Relaxed point defects in Cu3Pt2In3Sn2Hf5 (R3m)

Each is one defect in a periodic cell, named by the atoms that it adds and removes. Nearby atoms may have rearranged, and its site needn't be the most stable one. Unless it was free, the lattice is the bulk crystal's, which may come from another functional.

One Cu vacancy (Cu20Hf35In21Pt14Sn14), relaxed in r2SCAN+rVV10:
104
Lattice="8.8047 7.6251 0 -11.0059 3.8125 0 -8.8047 -10.1668 17.9239" pbc="T T T"
Cu 0.001 -0.002 0.082
Cu -6.604 3.812 0.084
Cu -2.2 3.814 0.09
Cu 2.198 3.813 0.09
Cu -4.405 7.625 0.082
Cu 0 7.622 0.09
Cu 4.403 7.626 0.083
Hf -8.804 2.536 0.948
Hf -4.399 2.545 0.948
Hf -6.609 6.357 0.948
Hf 6.603 6.354 0.942
Hf 0 2.54 0.952
Hf -2.203 6.355 0.952
Hf 2.202 6.355 0.952
In -4.404 0.001 2.724
In 0.001 0.001 2.724
In -6.604 3.813 2.727
In -2.182 3.825 2.742
In 2.18 3.823 2.742
In -4.403 7.624 2.724
In 0 7.602 2.742
Cu -2.202 -1.271 3.593
Cu -8.804 2.535 3.6
Cu -4.397 2.546 3.599
Cu 0.001 2.549 3.605
Cu -2.196 6.35 3.605
Cu -6.61 6.357 3.6
Cu 2.194 6.352 3.605
Hf -11.007 1.267 4.445
Hf -6.596 1.272 4.448
Hf -2.197 1.271 4.445
Hf -8.808 5.076 4.448
Hf -4.407 5.089 4.448
Hf 4.399 5.086 4.445
Hf -0.001 5.083 4.602
In -6.606 -1.272 6.237
In -2.202 -1.271 6.225
In -8.803 2.518 6.24
In 0 2.544 6.237
In -4.383 2.555 6.24
In -6.625 6.364 6.24
In -2.2 6.354 6.237
Cu -4.409 -2.544 7.095
Cu -11 1.266 7.095
Cu -6.6 1.269 7.095
Cu -2.199 1.278 7.094
Cu 2.198 1.269 7.095
Cu -4.402 5.087 7.095
Hf -8.802 -0.135 7.905
Hf -13.208 0.003 7.94
Hf -4.398 -0.001 7.94
Hf -0.002 -0.004 7.94
Hf -6.603 3.812 7.936
Hf -2.084 3.881 7.904
Hf 2.084 3.877 7.904
Sn -13.194 -2.547 9.698
Sn -8.804 -2.541 9.668
Sn -4.416 -2.547 9.699
Sn -10.993 1.262 9.699
Sn -6.614 1.263 9.698
Sn -2.199 1.286 9.699
Sn 2.201 1.285 9.698
Pt -11.003 -3.81 10.676
Pt -6.605 -3.811 10.676
Pt -13.208 0 10.677
Pt -8.803 -0.003 10.676
Pt -4.4 0.002 10.677
Pt 0.002 -0.002 10.677
Pt -6.603 3.813 10.673
Hf -8.804 -5.083 11.624
Hf -4.403 -5.083 11.623
Hf -11.004 -1.272 11.624
Hf -6.603 -1.272 11.624
Hf -2.2 -1.271 11.623
Hf -8.803 2.539 11.623
Hf -4.4 2.543 11.623
Sn -15.409 -3.812 13.44
Sn -11.005 -3.812 13.44
Sn -6.605 -3.812 13.44
Sn -2.202 -3.812 13.44
Sn -8.804 0 13.44
Sn -4.403 0.002 13.441
Sn 0 0.001 13.441
Pt -13.207 -5.083 14.371
Pt -8.805 -5.083 14.372
Pt -4.403 -5.084 14.37
Pt -11.005 -1.272 14.371
Pt -6.604 -1.271 14.372
Pt -2.201 -1.27 14.371
Pt -8.804 2.541 14.371
Hf -11.006 -6.354 15.334
Hf -6.604 -6.355 15.334
Hf -13.208 -2.541 15.331
Hf -8.805 -2.543 15.334
Hf -4.402 -2.542 15.332
Hf -11.006 1.27 15.331
Hf -6.604 1.271 15.333
In -17.611 -5.084 17.161
In -13.208 -5.082 17.161
In -8.805 -5.083 17.163
In -4.405 -5.083 17.16
In -11.006 -1.273 17.16
In -6.603 -1.271 17.162
In -2.2 -1.27 17.161
